Relaxed crystal structures

CaY2HfSe6 (R-3m), relaxed in r2SCAN:
{"group": "R-3m", "cell": {"a": 4.021, "c": 60.707}, "sites": [["Ca", "3a", 0, 0, 0], ["Y", "6c", 0, 0, 0.062], ["Hf", "3b", 0, 0, 0.5], ["Se", "6c", 0, 0, 0.143], ["Se", "6c", 0, 0, 0.3035], ["Se", "6c", 0, 0, 0.4186]]}

CaY2HfSe6 (C2/m), relaxed in r2SCAN:
{"group": "C2/m", "cell": {"a": 6.879, "b": 12.161, "c": 7.189, "beta": 107.82}, "sites": [["Ca", "2b", 0, 0.5, 0], ["Hf", "2c", 0, 0, 0.5], ["Y", "4h", 0, 0.333, 0.5], ["Se", "4i", 0.2464, 0, 0.2699], ["Se", "8j", 0.2706, 0.3435, 0.2706]]}

CaY2HfSe6 (Fdd2), relaxed in r2SCAN:
{"group": "Fdd2", "cell": {"a": 8.057, "b": 11.395, "c": 24.253}, "sites": [["Ca", "8a", 0, 0, 0.252], ["Hf", "8a", 0, 0, 0.7472], ["Y", "8a", 0, 0, 0.0847], ["Y", "8a", 0, 0, 0.9167], ["Se", "16b", 0.2473, 0.0141, -0.0003], ["Se", "16b", 0.2581, 0.0001, 0.1691], ["Se", "16b", 0.2698, 0.0022, 0.328]]}

CaY2HfSe6 (C2/m), relaxed in r2SCAN:
{"group": "C2/m", "cell": {"a": 7.275, "b": 12.092, "c": 6.76, "beta": 111.74}, "sites": [["Hf", "2b", 0, 0.5, 0], ["Ca", "2c", 0, 0, 0.5], ["Y", "4h", 0, 0.3294, 0.5], ["Se", "4i", 0.272, 0, 0.231], ["Se", "8j", 0.2301, 0.3378, 0.2428]]}

CaY2HfSe6 (R3), relaxed in r2SCAN:
{"group": "R3", "cell": {"a": 7.09, "c": 19.151}, "sites": [["Ca", "3a", 0, 0, 0.148], ["Hf", "3a", 0, 0, 0.3465], ["Y", "3a", 0, 0, 0.6555], ["Y", "3a", 0, 0, 0.8519], ["Se", "9b", 0.3044, 0.0094, 0.258], ["Se", "9b", 0.7131, 0.0437, 0.7537]]}

CaY2HfSe6 (C2/m), relaxed in r2SCAN:
{"group": "C2/m", "cell": {"a": 20.986, "b": 4.003, "c": 11.152, "beta": 142.12}, "sites": [["Ca", "2a", 0, 0, 0], ["Hf", "2c", 0, 0, 0.5], ["Y", "4i", 0.3259, 0, 0.4701], ["Se", "4i", 0.0196, 0, 0.2902], ["Se", "4i", 0.6661, 0, 0.2528], ["Se", "4i", 0.3588, 0, 0.2724]]}

CaY2HfSe6 (C2), relaxed in r2SCAN:
{"group": "C2", "cell": {"a": 6.985, "b": 11.978, "c": 7.242, "beta": 109.05}, "sites": [["Ca", "2a", 0, 0.17, 0], ["Hf", "2b", 0, -0.0013, 0.5], ["Y", "2b", 0, 0.3332, 0.5], ["Y", "2b", 0, 0.6659, 0.5], ["Se", "4c", 0.2356, -0.0008, 0.2716], ["Se", "4c", 0.2618, 0.3391, 0.2699], ["Se", "4c", 0.2658, 0.6557, 0.2698]]}

CaY2HfSe6 (Imma), relaxed in r2SCAN:
{"group": "Imma", "cell": {"a": 8.105, "b": 24.726, "c": 11.283}, "sites": [["Ca", "4a", 0, 0, 0], ["Ca", "4d", 0.25, 0.25, 0.75], ["Hf", "4b", 0, 0, 0.5], ["Hf", "4c", 0.25, 0.25, 0.25], ["Y", "8h", 0, 0.1651, 0.4817], ["Y", "8g", 0.25, 0.5825, 0.25], ["Se", "8h", 0, -0.0029, 0.2601], ["Se", "8h", 0, 0.1768, 0.2382], ["Se", "8h", 0, 0.8346, 0.2578], ["Se", "8i", 0.2591, 0.25, 0.0119], ["Se", "16j", 0.2672, 0.0776, 0.0026]]}

CaY2HfSe6 (Cmcm), relaxed in r2SCAN:
{"group": "Cmcm", "cell": {"a": 12.115, "b": 6.857, "c": 14.064}, "sites": [["Hf", "4a", 0, 0, 0], ["Y", "8e", 0.3331, 0, 0], ["Ca", "4c", 0, 0.6612, 0.25], ["Se", "8f", 0, 0.3218, 0.1124], ["Se", "16h", 0.1561, 0.8433, 0.112]]}

CaY2HfSe6 (C2/c), relaxed in r2SCAN:
{"group": "C2/c", "cell": {"a": 6.983, "b": 11.97, "c": 14.487, "beta": 109.14}, "sites": [["Ca", "4e", 0, 0.8279, 0.25], ["Hf", "4a", 0, 0, 0], ["Y", "8f", -0.0004, 0.3337, 0.0004], ["Se", "8f", 0.2351, 0.0002, 0.8856], ["Se", "8f", 0.2613, 0.3407, 0.8844], ["Se", "8f", 0.2654, 0.6575, 0.8853]]}

CaY2HfSe6 (P21/c), relaxed in r2SCAN:
{"group": "P2_1/c", "cell": {"a": 11.589, "b": 8.062, "c": 13.997, "beta": 117.42}, "sites": [["Ca", "4e", 0.1746, 0.1326, 0.087], ["Y", "4e", 0.0023, 0.1257, 0.7474], ["Y", "4e", 0.3372, 0.6281, 0.415], ["Hf", "4e", 0.3392, 0.1194, 0.4194], ["Se", "4e", 0.0856, 0.621, 0.4133], ["Se", "4e", 0.0996, 0.1251, 0.4128], ["Se", "4e", 0.2491, 0.6118, 0.7617], ["Se", "4e", 0.2574, 0.1383, 0.7643], ["Se", "4e", 0.4126, 0.1366, 0.0684], ["Se", "4e", 0.4254, 0.615, 0.0709]]}
